Relaxed point defects in SrLiSb (Pnma)

Each is one defect in a periodic cell, named by the atoms that it adds and removes. Nearby atoms may have rearranged, and its site needn't be the most stable one. Unless it was free, the lattice is the bulk crystal's, which may come from another functional.

One Sb vacancy (Li16Sb15Sr16, charge +2, atomic moments summing to 0.2 μB), loosely relaxed in r2SCAN:
47
Lattice="-8.065 0 8.4839 -8.065 0 -8.4839 -8.065 -9.6591 0" pbc="T T T"
Li -15.016 -8.45 -8.011
Sr -12.078 -5.968 -6.764
Sr -8.159 -1.305 -6.034
Sb -13.904 -3.653 -5.063
Li -10.842 -3.621 -4.865
Li -13.369 -1.206 -3.606
Sb -10.364 -6.079 -3.481
Li -13.314 -5.933 -3.523
Li -5.24 -1.305 -3.519
Sb -10.29 -1.207 -3.446
Sr -16.108 -3.632 -2.482
Sr -8.041 -3.625 -2.474
Sr -16.171 -8.453 -2.396
Sr -20.179 -8.451 -1.747
Sr -12.072 -3.594 -1.741
Sr -12.013 -8.448 -1.637
Sb -14.322 -6.059 -0.823
Sb -6.281 -6.045 -0.764
Sb -14.348 -1.197 -0.771
Sb -6.265 -1.179 -0.834
Li -9.346 -6.058 -0.654
Li -17.418 -6.027 -0.634
Li -9.342 -1.232 -0.638
Li -14.847 -3.632 0.603
Li -6.769 -3.599 0.609
Li -14.826 -8.446 0.653
Sb -17.972 -8.456 0.799
Sb -17.932 -3.624 0.782
Sb -9.87 -3.625 0.782
Sb -9.804 -8.456 0.859
Sr -12.074 -1.282 1.717
Sr -12.125 -6.034 1.767
Sr -4.055 -1.209 1.757
Sr -8.156 -5.936 2.434
Sr -16.147 -6.019 2.463
Sr -8.092 -1.223 2.46
Sb -13.904 -8.455 3.435
Sb -13.903 -3.587 3.452
Li -18.609 -8.459 3.575
Li -10.83 -8.456 3.621
Li -10.838 -3.633 3.625
Li -13.367 -6.039 4.884
Sb -10.289 -6.042 5.037
Sb -10.363 -1.17 5.004
Sr -16.083 -8.452 5.955
Sr -12.073 -3.65 6.742
Li -9.336 -1.203 7.828

One interstitial Sb atom (Li16Sb17Sr16, charge +1), loosely relaxed in r2SCAN:
49
Lattice="-8.065 0 8.4839 -8.065 0 -8.4839 -8.065 -9.6591 0" pbc="T T T"
Li -14.867 -8.39 -7.869
Sr -12.156 -6.011 -6.69
Sr -8.14 -1.153 -6.119
Sb -14.121 -8.344 -5.009
Sb -13.885 -3.601 -5.024
Li -10.75 -3.606 -4.915
Li -13.404 -6.032 -3.58
Li -13.615 -1.157 -3.618
Sb -10.343 -6.075 -3.503
Sb -10.15 -1.163 -3.445
Li -6.68 -1.118 -3.257
Sr -8.14 -3.776 -2.374
Sr -16.037 -3.715 -2.445
Sr -16.22 -8.19 -2.345
Sr -20.17 -8.38 -1.898
Sr -12.093 -3.605 -1.896
Sr -12.116 -8.541 -1.78
Sb -14.423 -1.161 -0.9
Sb -14.276 -6.002 -0.761
Sb -6.211 -5.977 -0.776
Li -9.198 -1.169 -0.719
Li -9.549 -6.07 -0.646
Li -17.66 -5.908 -0.641
Sb -6.324 -1.154 -0.608
Li -14.851 -3.569 0.608
Sb -17.945 -8.374 0.717
Li -14.747 -8.376 0.68
Sb -9.869 -3.602 0.714
Li -6.706 -3.596 0.673
Sb -9.897 -8.403 0.781
Sb -17.967 -3.577 0.797
Sr -12.041 -1.166 1.134
Sr -12.132 -5.989 1.781
Sr -4.042 -1.16 1.837
Sr -16.187 -6.031 2.403
Sr -8.139 -5.936 2.414
Sr -8.033 -1.161 2.393
Sb -14.058 -3.607 3.449
Li -18.687 -8.511 3.504
Sb -13.875 -8.375 3.466
Li -10.661 -3.487 3.506
Li -10.72 -8.391 3.574
Sb -12.387 -1.147 4.163
Li -13.368 -5.936 4.904
Sb -10.351 -5.903 4.995
Sb -9.769 -1.165 5.194
Sr -16.039 -8.271 6.037
Sr -12.115 -3.417 6.71
Li -9.282 -1.168 7.899

One interstitial Sb atom (Li16Sb17Sr16, charge -1), loosely relaxed in r2SCAN:
49
Lattice="-8.065 0 8.4839 -8.065 0 -8.4839 -8.065 -9.6591 0" pbc="T T T"
Li -14.846 -8.512 -7.723
Sr -12.142 -6.081 -6.708
Sr -8.106 -1.235 -5.825
Sb -13.838 -3.679 -5.178
Sb -13.904 -8.422 -4.888
Li -10.879 -3.593 -4.86
Li -12.705 -1.291 -4.157
Li -13.364 -5.957 -3.561
Li -5.389 -1.232 -3.487
Sb -10.403 -5.922 -3.385
Sb -10.172 -1.211 -3.323
Sr -16.111 -8.425 -2.419
Sr -16.104 -3.672 -2.42
Sr -8.046 -3.659 -2.397
Sr -12.168 -8.428 -1.73
Sr -20.177 -8.597 -1.638
Sr -12.189 -3.417 -1.649
Sb -14.334 -6.028 -0.773
Sb -6.334 -1.227 -0.792
Sb -6.275 -6.096 -0.736
Li -17.401 -6.076 -0.547
Li -9.452 -5.939 -0.51
Li -9.267 -1.215 -0.456
Sb -14.228 -1.49 0.116
Li -14.902 -8.474 0.654
Li -6.821 -3.615 0.678
Sb -9.844 -8.437 0.814
Sb -17.912 -8.474 0.925
Li -14.959 -3.854 0.887
Sb -17.936 -3.662 0.852
Sb -9.844 -3.601 0.925
Sr -4.034 -1.215 1.48
Sr -12.141 -5.999 1.763
Sr -11.943 -1.212 2.133
Sr -8.053 -6.036 2.543
Sr -16.162 -6.113 2.6
Sr -7.997 -1.211 2.789
Sb -13.809 -8.427 3.274
Li -10.852 -8.473 3.64
Sb -13.913 -3.719 3.589
Li -18.948 -8.38 3.73
Li -10.803 -3.708 3.724
Li -13.324 -6.153 4.929
Sb -10.291 -6.085 5.124
Sb -10.449 -1.206 5.181
Sb -6.428 -0.869 5.984
Sr -16.348 -8.149 6.087
Sr -12.111 -3.69 6.753
Li -9.142 -1.195 7.895

One interstitial Sr atom (Li16Sb16Sr17, charge +2), loosely relaxed in r2SCAN:
49
Lattice="-8.065 0 8.4839 -8.065 0 -8.4839 -8.065 -9.6591 0" pbc="T T T"
Li -14.829 -8.499 -7.883
Sr -12.047 -6.082 -6.724
Sr -7.901 -1.676 -6.332
Sb -13.822 -8.504 -5.088
Sb -13.794 -3.616 -5.062
Sr -16.933 -8.537 -5.04
Li -10.746 -3.678 -4.968
Li -5.368 -1.27 -3.656
Li -13.385 -6.073 -3.648
Li -13.399 -1.219 -3.626
Sb -10.231 -6.074 -3.541
Sb -10.238 -1.246 -3.511
Sr -16.028 -3.691 -2.486
Sr -7.967 -3.675 -2.522
Sr -15.951 -8.499 -2.05
Sr -12.009 -8.512 -1.925
Sr -11.991 -3.685 -1.887
Sr -20.127 -8.506 -1.574
Sb -14.2 -6.097 -0.821
Li -9.336 -6.067 -0.774
Sb -6.204 -6.072 -0.823
Sb -14.248 -1.293 -0.824
Sb -6.155 -1.26 -0.827
Li -17.438 -6.071 -0.672
Li -9.347 -1.3 -0.671
Li -6.479 -3.572 0.528
Sb -9.812 -8.525 0.554
Li -14.382 -3.776 0.554
Li -14.616 -8.505 0.713
Sb -17.95 -3.717 0.671
Sb -9.864 -3.652 0.691
Sb -17.85 -8.507 0.776
Sr -12.022 -6.13 1.709
Sr -3.981 -1.26 1.7
Sr -12.026 -1.264 1.771
Sr -7.892 -5.703 2.205
Sr -16.099 -6.055 2.387
Sr -8.038 -1.289 2.406
Sb -14.021 -8.51 3.403
Sb -13.786 -3.741 3.414
Li -18.72 -8.503 3.532
Li -10.75 -3.694 3.525
Li -11.56 -8.533 3.985
Li -13.403 -6.141 4.854
Sb -10.24 -1.29 4.938
Sb -10.242 -6.138 4.977
Sr -16.079 -8.518 5.97
Sr -12.026 -3.674 6.596
Li -9.399 -1.312 7.69

One interstitial Sr atom (Li16Sb16Sr17, charge +1, atomic moments summing to 0.3 μB), loosely relaxed in r2SCAN:
49
Lattice="-8.065 0 8.4839 -8.065 0 -8.4839 -8.065 -9.6591 0" pbc="T T T"
Li -14.832 -8.514 -7.885
Sr -12.04 -6.074 -6.732
Sr -7.909 -1.647 -6.312
Sb -13.808 -8.495 -5.096
Sb -13.802 -3.622 -5.063
Sr -16.949 -8.542 -5.048
Li -10.739 -3.668 -4.963
Li -13.41 -6.081 -3.652
Li -5.375 -1.267 -3.651
Li -13.404 -1.22 -3.618
Sb -10.227 -6.065 -3.545
Sb -10.266 -1.242 -3.498
Sr -16.035 -3.71 -2.483
Sr -7.965 -3.661 -2.517
Sr -15.956 -8.496 -2.1
Sr -12.003 -8.509 -1.919
Sr -12.003 -3.687 -1.883
Sr -20.113 -8.503 -1.578
Sb -14.195 -6.102 -0.813
Li -9.36 -6.067 -0.784
Sb -6.205 -6.075 -0.829
Sb -14.247 -1.295 -0.818
Sb -6.145 -1.267 -0.819
Li -17.436 -6.066 -0.66
Li -9.343 -1.284 -0.672
Sb -9.811 -8.54 0.51
Li -6.467 -3.586 0.539
Li -14.425 -3.78 0.561
Li -14.603 -8.512 0.698
Sb -17.945 -3.712 0.683
Sb -9.859 -3.642 0.681
Sb -17.846 -8.51 0.777
Sr -11.977 -6.151 1.732
Sr -3.956 -1.243 1.717
Sr -12.032 -1.268 1.769
Sr -7.929 -5.74 2.21
Sr -16.093 -6.059 2.385
Sr -8.037 -1.292 2.409
Sb -14.019 -8.514 3.405
Sb -13.795 -3.737 3.416
Li -18.724 -8.5 3.531
Li -10.737 -3.694 3.518
Li -11.55 -8.484 3.999
Li -13.411 -6.138 4.855
Sb -10.237 -1.293 4.928
Sb -10.234 -6.119 4.989
Sr -16.081 -8.523 5.973
Sr -12 -3.689 6.589
Li -9.392 -1.322 7.679

Sb in place of one Li atom (Li15Sb17Sr16, charge -2), loosely relaxed in r2SCAN:
48
Lattice="-8.065 0 8.4839 -8.065 0 -8.4839 -8.065 -9.6591 0" pbc="T T T"
Sb -14.15 -8.485 -7.292
Sr -12.129 -6.072 -6.773
Sr -8.064 -1.045 -6.116
Sb -13.916 -3.682 -5.14
Li -10.843 -3.631 -4.922
Sb -13.8 -8.453 -4.496
Li -13.348 -1.243 -3.686
Li -13.361 -5.936 -3.555
Sb -10.273 -6.007 -3.462
Li -5.256 -1.278 -3.525
Sb -10.305 -1.18 -3.478
Sr -16.109 -3.697 -2.584
Sr -8.032 -3.537 -2.618
Sr -16.197 -8.45 -2.365
Sr -12.043 -3.611 -1.772
Sr -12.075 -8.431 -1.737
Sr -20.206 -8.446 -1.637
Sb -6.287 -5.824 -1.081
Sb -14.329 -1.393 -1.085
Sb -14.345 -6.021 -0.765
Sb -6.275 -1.22 -0.798
Li -9.358 -5.971 -0.697
Li -17.41 -6.012 -0.625
Li -9.342 -1.247 -0.629
Li -14.881 -3.598 0.569
Li -6.84 -3.649 0.566
Li -14.808 -8.442 0.664
Sb -17.828 -8.453 0.811
Sb -10.063 -8.452 0.762
Sb -17.939 -3.616 0.783
Sb -9.873 -3.627 0.794
Sr -12.138 -6.024 1.738
Sr -12.114 -1.203 1.729
Sr -4.084 -1.22 1.728
Sr -8.056 -6.226 2.346
Sr -16.152 -6.021 2.483
Sr -8.087 -1.217 2.49
Sb -13.901 -3.567 3.343
Sb -13.938 -8.455 3.46
Li -10.919 -8.459 3.628
Li -10.819 -3.63 3.572
Li -18.812 -8.459 3.662
Li -13.366 -5.983 4.8
Sb -10.298 -6.061 5.003
Sb -10.271 -1.228 5.038
Sr -16.062 -8.443 6.157
Sr -12.047 -3.637 6.712
Li -9.374 -1.263 7.788

Sb in place of one Li atom (Li15Sb17Sr16, charge -4), loosely relaxed in r2SCAN:
48
Lattice="-8.065 0 8.4839 -8.065 0 -8.4839 -8.065 -9.6591 0" pbc="T T T"
Sr -12.182 -6.15 -6.723
Sr -7.962 -0.964 -6.197
Sb -13.916 -3.695 -5.099
Li -10.83 -3.647 -4.921
Sb -13.816 -8.484 -4.542
Li -13.367 -1.284 -3.629
Li -13.4 -6.018 -3.533
Li -5.323 -1.255 -3.489
Sb -10.291 -1.192 -3.501
Sb -10.262 -6.008 -3.448
Sr -16.091 -3.717 -2.578
Sr -8.032 -3.502 -2.637
Sr -16.122 -8.462 -2.371
Sr -12.091 -8.451 -1.765
Sr -12.059 -3.645 -1.755
Sr -20.203 -8.448 -1.714
Sb -6.259 -5.678 -1.122
Sb -14.308 -1.519 -1.041
Sb -14.335 -6.064 -0.75
Li -9.357 -5.939 -0.705
Sb -6.286 -1.227 -0.706
Li -17.414 -6.032 -0.631
Li -9.377 -1.238 -0.62
Li -14.877 -3.651 0.572
Li -6.832 -3.632 0.577
Sb -22.31 -8.367 0.726
Li -14.77 -8.441 0.687
Sb -17.835 -8.449 0.821
Sb -10.109 -8.448 0.774
Sb -17.938 -3.635 0.794
Sb -9.899 -3.618 0.819
Sr -12.208 -1.089 1.741
Sr -12.169 -6.017 1.756
Sr -4.093 -1.229 1.775
Sr -7.992 -6.272 2.336
Sr -16.15 -6.041 2.505
Sr -8.071 -1.203 2.482
Sb -13.92 -3.559 3.324
Sb -13.932 -8.454 3.51
Li -10.883 -8.457 3.632
Li -10.847 -3.595 3.562
Li -18.775 -8.464 3.69
Li -13.376 -5.927 4.818
Sb -10.28 -6.055 4.998
Sb -10.264 -1.234 5.045
Sr -15.957 -8.451 6.306
Sr -12.032 -3.607 6.717
Li -9.384 -1.292 7.782

Sb in place of one Li atom (Li15Sb17Sr16, charge -1, atomic moments summing to 0.4 μB), relaxed in r2SCAN:
48
Lattice="-8.065 0 8.4839 -8.065 0 -8.4839 -8.065 -9.6591 0" pbc="T T T"
Sb -14.162 -8.397 -7.515
Sr -12.069 -6.063 -6.727
Sr -8.078 -1.029 -6.132
Sb -13.916 -3.675 -5.104
Li -10.826 -3.615 -4.909
Sb -13.791 -8.478 -4.637
Li -13.344 -1.224 -3.658
Li -13.371 -5.961 -3.573
Sb -10.279 -6.016 -3.461
Li -5.264 -1.283 -3.548
Sb -10.292 -1.184 -3.481
Sr -16.114 -3.69 -2.553
Sr -8.035 -3.549 -2.591
Sr -16.15 -8.452 -2.395
Sr -12.102 -8.439 -1.756
Sr -12.05 -3.621 -1.773
Sr -20.131 -8.448 -1.687
Sb -6.301 -5.868 -0.994
Sb -14.334 -1.357 -0.998
Sb -14.346 -6.026 -0.778
Sb -6.27 -1.233 -0.817
Li -9.4 -5.984 -0.683
Li -17.392 -6.02 -0.622
Li -9.327 -1.243 -0.631
Li -14.885 -3.618 0.609
Li -6.845 -3.638 0.608
Li -14.807 -8.453 0.662
Sb -17.823 -8.457 0.808
Sb -10.09 -8.453 0.756
Sb -17.929 -3.614 0.791
Sb -9.878 -3.623 0.797
Sr -12.154 -6.022 1.743
Sr -12.099 -1.173 1.732
Sr -4.09 -1.225 1.737
Sr -8.092 -6.202 2.373
Sr -16.137 -6.029 2.485
Sr -8.088 -1.217 2.495
Sb -13.898 -3.574 3.372
Sb -13.939 -8.459 3.478
Li -10.913 -8.457 3.615
Li -10.828 -3.629 3.577
Li -18.797 -8.465 3.652
Li -13.352 -6.01 4.815
Sb -10.294 -6.057 5.015
Sb -10.277 -1.226 5.04
Sr -16.094 -8.453 6.134
Sr -12.052 -3.638 6.72
Li -9.416 -1.258 7.797

Sb in place of one Sr atom (Li16Sb17Sr15, charge -1), loosely relaxed in r2SCAN:
48
Lattice="-8.065 0 8.4839 -8.065 0 -8.4839 -8.065 -9.6591 0" pbc="T T T"
Li -14.794 -8.452 -7.82
Sr -12.098 -6.033 -6.694
Sr -8.103 -1.098 -5.922
Sb -13.725 -8.458 -5.024
Sb -13.911 -3.631 -4.964
Li -10.771 -3.672 -4.9
Li -13.432 -6.029 -3.541
Li -13.481 -1.204 -3.538
Li -5.379 -1.216 -3.54
Sb -10.265 -6.023 -3.397
Sb -10.403 -1.247 -3.449
Sb -16.647 -8.464 -3.301
Sr -16.096 -3.626 -2.372
Sr -8.033 -3.634 -2.387
Sr -12.173 -8.458 -1.766
Sr -20.13 -8.463 -1.702
Sr -12.071 -3.641 -1.681
Li -17.149 -6.516 -0.924
Li -9.094 -0.772 -0.898
Sb -6.256 -6.06 -0.744
Sb -14.284 -5.948 -0.725
Sb -6.22 -1.301 -0.735
Sb -14.32 -1.199 -0.729
Li -9.352 -6.054 -0.58
Li -15.232 -8.46 0.012
Li -6.798 -3.681 0.73
Li -14.837 -3.572 0.728
Sb -9.897 -8.46 0.785
Sb -17.915 -3.608 0.847
Sb -9.828 -3.637 0.837
Sb -18 -8.457 0.926
Sr -12.158 -6.044 1.792
Sr -12.092 -1.227 1.799
Sr -4.098 -1.217 1.793
Sr -16.128 -6.082 2.424
Sr -8.069 -1.171 2.434
Sr -8.093 -6.171 2.576
Sb -13.896 -8.459 3.542
Li -10.843 -8.468 3.526
Sb -13.895 -3.624 3.525
Li -10.758 -3.599 3.585
Li -18.835 -8.461 3.659
Li -13.483 -6.051 4.946
Sb -10.401 -6.017 5.056
Sb -10.264 -1.234 5.075
Sr -16.11 -8.461 6.047
Sr -12.085 -3.614 6.798
Li -9.373 -1.219 7.902

Sb in place of one Sr atom (Li16Sb17Sr15, charge -3), loosely relaxed in r2SCAN:
48
Lattice="-8.065 0 8.4839 -8.065 0 -8.4839 -8.065 -9.6591 0" pbc="T T T"
Li -14.8 -8.403 -7.816
Sr -12.105 -5.953 -6.78
Sr -8.13 -1.168 -6.023
Sb -13.608 -8.371 -5.099
Sb -13.978 -3.658 -4.916
Li -10.807 -3.663 -4.851
Li -18.469 -8.437 -4.761
Li -13.34 -6.014 -3.546
Li -13.583 -1.202 -3.492
Li -5.795 -1.125 -3.514
Sb -16.144 -9.164 -3.423
Sb -10.249 -5.998 -3.386
Sb -10.61 -1.295 -3.415
Sr -8.085 -3.462 -2.424
Sr -16.209 -3.686 -2.313
Sr -12.175 -8.486 -1.77
Sr -20.133 -8.406 -1.821
Sr -12.099 -3.639 -1.664
Li -16.849 -7.076 -1.59
Li -9.098 -0.771 -0.879
Sb -6.291 -6.017 -0.769
Sb -14.268 -5.978 -0.708
Sb -14.358 -1.182 -0.714
Li -9.279 -5.983 -0.521
Sb -6.155 -1.356 -0.531
Li -15.157 -8.505 0.113
Li -14.809 -3.568 0.716
Sb -18.002 -8.418 0.839
Sb -9.89 -8.415 0.809
Li -6.847 -3.732 0.793
Sb -9.865 -3.615 0.863
Sb -17.973 -3.539 0.855
Sr -12.087 -1.191 1.807
Sr -12.134 -6.069 1.904
Sr -4.085 -1.151 1.948
Sr -16.171 -6.038 2.333
Sr -8.082 -1.175 2.445
Sr -8.097 -6.236 2.801
Sb -14.018 -8.417 3.547
Sb -13.98 -3.552 3.489
Li -18.784 -8.397 3.629
Li -10.812 -3.545 3.625
Li -13.511 -5.96 4.934
Sb -10.527 -5.878 5.009
Sb -10.235 -1.169 5.075
Sr -16.139 -8.411 6.065
Sr -12.113 -3.544 6.76
Li -9.401 -1.176 7.895

Sb in place of one Sr atom (Li16Sb17Sr15, charge -5), relaxed in r2SCAN:
48
Lattice="-8.065 0 8.4839 -8.065 0 -8.4839 -8.065 -9.6591 0" pbc="T T T"
Li -14.967 -8.447 -8.105
Sr -12.059 -5.947 -6.987
Sb -13.53 -8.457 -5.95
Sr -8.084 -0.985 -5.759
Sb -14 -3.749 -4.91
Li -10.913 -3.682 -4.838
Li -17.855 -8.451 -3.954
Li -13.454 -6.358 -3.822
Li -5.412 -0.894 -3.807
Li -13.556 -1.281 -3.525
Sb -10.38 -6.075 -3.418
Sb -10.571 -1.344 -3.377
Sb -15.31 -8.478 -3.163
Sr -16.213 -3.747 -2.315
Sr -8.131 -3.483 -2.325
Sr -20.245 -8.457 -1.702
Sr -12.181 -3.745 -1.724
Sr -12.297 -8.448 -1.609
Li -16.84 -6.955 -1.381
Li -8.774 -0.305 -1.36
Sb -6.392 -5.983 -0.87
Sb -14.445 -1.255 -0.863
Li -9.328 -6.06 -0.52
Sb -14.267 -5.861 -0.442
Sb -6.204 -1.4 -0.401
Li -15.108 -8.458 0.203
Sb -9.896 -8.455 0.812
Sb -17.89 -8.443 0.816
Li -6.875 -3.79 0.836
Li -14.9 -3.466 0.808
Sb -9.901 -3.771 0.905
Sb -17.97 -3.468 0.904
Sr -12.056 -1.304 1.519
Sr -12.113 -6.164 2.014
Sr -4.051 -1.08 2.03
Sr -16.191 -6.029 2.368
Sr -8.144 -1.21 2.375
Sr -8.068 -6.278 2.76
Li -18.94 -8.45 3.513
Sb -14.013 -3.5 3.546
Sb -14.083 -8.45 3.577
Li -10.915 -3.581 3.644
Li -13.547 -5.95 4.958
Sb -10.574 -5.9 5.115
Sb -10.375 -1.173 5.058
Sr -16.248 -8.447 5.971
Sr -12.178 -3.489 6.767
Li -9.342 -1.185 7.95

Sb in place of one Sr atom (Li16Sb17Sr15, charge -2, atomic moments summing to 0.4 μB), relaxed in r2SCAN:
48
Lattice="-8.065 0 8.4839 -8.065 0 -8.4839 -8.065 -9.6591 0" pbc="T T T"
Li -14.837 -8.396 -7.825
Sr -12.108 -5.96 -6.776
Sr -8.101 -1.177 -6.007
Sb -13.711 -8.359 -5.103
Li -10.835 -3.657 -4.867
Sb -13.967 -3.617 -4.942
Li -18.506 -8.428 -4.759
Li -13.372 -6.005 -3.565
Li -5.547 -1.17 -3.597
Li -13.59 -1.176 -3.502
Sb -10.269 -5.994 -3.402
Sb -10.6 -1.281 -3.428
Sb -16.076 -9.413 -3.171
Sr -8.062 -3.476 -2.48
Sr -16.207 -3.689 -2.306
Sr -20.126 -8.393 -1.794
Sr -12.157 -8.433 -1.752
Sr -12.108 -3.638 -1.685
Li -16.799 -7.146 -1.546
Sb -6.294 -6 -0.783
Sb -14.273 -5.981 -0.716
Sb -14.368 -1.171 -0.735
Li -9.244 -0.954 -0.682
Li -9.303 -5.972 -0.567
Sb -6.185 -1.287 -0.624
Li -15.08 -8.477 0.348
Li -6.854 -3.665 0.724
Li -14.795 -3.562 0.7
Sb -9.872 -8.404 0.834
Sb -9.861 -3.576 0.829
Sb -18.002 -8.422 0.866
Sb -17.981 -3.519 0.854
Sr -12.114 -1.172 1.783
Sr -12.132 -6.062 1.875
Sr -4.088 -1.128 1.912
Sr -16.189 -6.01 2.341
Sr -8.114 -1.176 2.511
Sr -8.095 -6.098 2.676
Sb -14.012 -8.416 3.509
Sb -13.947 -3.577 3.452
Li -18.833 -8.394 3.628
Li -10.84 -3.552 3.617
Li -13.491 -5.976 4.909
Sb -10.458 -5.919 4.99
Sb -10.298 -1.171 5.086
Sr -16.144 -8.401 6.045
Sr -12.097 -3.582 6.756
Li -9.396 -1.161 7.897

Sb in place of one Sr atom (Li16Sb17Sr15, charge -4, atomic moments summing to 0.3 μB), loosely relaxed in r2SCAN:
48
Lattice="-8.065 0 8.4839 -8.065 0 -8.4839 -8.065 -9.6591 0" pbc="T T T"
Li -14.957 -8.45 -8.042
Sr -12.083 -5.939 -6.907
Sb -13.561 -8.447 -5.752
Sr -8.086 -1.058 -5.814
Sb -14.014 -3.726 -4.925
Li -10.902 -3.67 -4.83
Li -17.966 -8.453 -4.27
Li -13.526 -6.217 -3.648
Li -5.477 -1.039 -3.641
Li -13.557 -1.269 -3.536
Sb -15.347 -8.523 -3.352
Sb -10.373 -6.067 -3.408
Sb -10.562 -1.327 -3.397
Sr -16.226 -3.716 -2.316
Sr -8.146 -3.506 -2.335
Sr -20.2 -8.448 -1.778
Sr -12.296 -8.455 -1.66
Sr -12.148 -3.705 -1.724
Li -16.791 -6.966 -1.419
Li -8.767 -0.325 -1.341
Sb -6.361 -6.005 -0.845
Sb -14.423 -1.23 -0.841
Li -9.344 -6.066 -0.532
Sb -14.256 -5.887 -0.504
Sb -6.2 -1.368 -0.462
Li -14.997 -8.449 0.498
Sb -9.896 -8.453 0.838
Sb -17.93 -8.44 0.795
Li -6.851 -3.763 0.801
Li -14.864 -3.493 0.779
Sb -9.899 -3.756 0.893
Sb -17.973 -3.479 0.89
Sr -12.069 -1.296 1.587
Sr -12.128 -6.141 2
Sr -4.066 -1.106 2.014
Sr -16.21 -5.995 2.378
Sr -8.147 -1.237 2.39
Sr -8.066 -6.217 2.709
Li -18.906 -8.447 3.54
Sb -14.106 -8.45 3.526
Sb -14.009 -3.524 3.54
Li -10.894 -3.585 3.648
Li -13.551 -5.961 4.944
Sb -10.549 -5.912 5.083
Sb -10.37 -1.174 5.062
Sr -16.227 -8.445 5.975
Sr -12.153 -3.527 6.771
Li -9.357 -1.175 7.94

Li in place of one Sb atom (Li17Sb15Sr16, charge +4), relaxed in r2SCAN:
48
Lattice="-8.065 0 8.4839 -8.065 0 -8.4839 -8.065 -9.6591 0" pbc="T T T"
Li -15.052 -8.446 -7.976
Sr -12.108 -5.86 -6.818
Sr -8.269 -1.369 -6.041
Sb -13.959 -3.687 -5.03
Li -10.913 -3.626 -4.858
Sb -10.441 -6.191 -3.565
Li -13.509 -1.18 -3.583
Li -13.35 -5.887 -3.475
Li -5.263 -1.359 -3.464
Sb -10.391 -1.209 -3.45
Sr -16.193 -3.631 -2.474
Sr -8.116 -3.626 -2.474
Sr -16.338 -8.461 -2.293
Sr -12.143 -3.588 -1.767
Sr -20.253 -8.448 -1.731
Sr -12.057 -8.451 -1.496
Sb -14.411 -6.072 -0.832
Sb -6.344 -1.173 -0.832
Sb -6.35 -6.046 -0.737
Li -9.459 -1.258 -0.652
Sb -14.42 -1.201 -0.733
Li -9.428 -6.062 -0.643
Li -17.528 -6.007 -0.645
Li -14.857 -3.596 0.567
Li -6.788 -3.644 0.567
Li -14.946 -8.449 0.705
Sb -9.955 -3.674 0.729
Sb -18.01 -3.572 0.732
Sb -18.11 -8.459 0.856
Sb -9.832 -8.458 0.924
Sr -12.1 -1.395 1.664
Sr -12.227 -6.057 1.802
Sr -4.157 -1.196 1.802
Sr -8.263 -5.878 2.444
Sr -16.162 -5.83 2.369
Sr -8.106 -1.422 2.367
Li -17.089 -8.457 3.397
Sb -14.165 -8.452 3.458
Sb -13.961 -3.553 3.459
Li -19.448 -8.461 3.636
Li -10.915 -3.64 3.629
Li -10.831 -8.457 3.651
Li -13.503 -6.049 4.9
Sb -10.439 -1.063 4.913
Sb -10.386 -6.048 5.044
Sr -16.146 -8.451 6.154
Sr -12.141 -3.662 6.719
Li -9.432 -1.194 7.833

Li in place of one Sb atom (Li17Sb15Sr16, charge -2, atomic moments summing to 0.5 μB), relaxed in r2SCAN:
48
Lattice="-8.065 0 8.4839 -8.065 0 -8.4839 -8.065 -9.6591 0" pbc="T T T"
Li -14.87 -8.486 -7.93
Sr -12.152 -6.087 -6.674
Sr -8.096 -1.165 -5.99
Li -13.915 -8.44 -5.061
Sb -13.9 -3.597 -5.048
Li -10.822 -3.629 -4.879
Li -13.405 -5.991 -3.581
Li -13.379 -1.191 -3.614
Li -5.343 -1.23 -3.611
Sb -10.261 -6.022 -3.45
Sb -10.331 -1.212 -3.424
Sr -16.035 -8.44 -2.551
Sr -16.1 -3.66 -2.516
Sr -8.037 -3.598 -2.498
Sr -12.089 -8.434 -1.825
Sr -12.057 -3.609 -1.758
Sr -20.134 -8.451 -1.683
Sb -14.351 -1.23 -0.869
Sb -6.27 -6.025 -0.824
Sb -6.252 -1.222 -0.769
Sb -14.324 -6.011 -0.743
Li -17.407 -6.06 -0.633
Li -9.337 -6.039 -0.635
Li -9.32 -1.198 -0.641
Li -14.86 -8.44 0.626
Li -14.868 -3.604 0.641
Li -6.792 -3.639 0.645
Sb -17.885 -8.456 0.807
Sb -9.903 -8.452 0.757
Sb -17.948 -3.625 0.794
Sb -9.871 -3.621 0.798
Sr -12.101 -6.043 1.76
Sr -12.148 -1.168 1.76
Sr -4.048 -1.205 1.76
Sr -8.065 -6.09 2.501
Sr -16.149 -6.021 2.47
Sr -8.087 -1.225 2.475
Sb -13.902 -8.448 3.44
Sb -13.899 -3.645 3.443
Li -10.784 -8.456 3.624
Li -18.808 -8.449 3.61
Li -10.822 -3.628 3.602
Li -13.366 -6.046 4.871
Sb -10.289 -1.216 5.023
Sb -10.332 -6.038 5.059
Sr -16.114 -8.458 5.981
Sr -12.062 -3.632 6.728
Li -9.354 -1.221 7.83
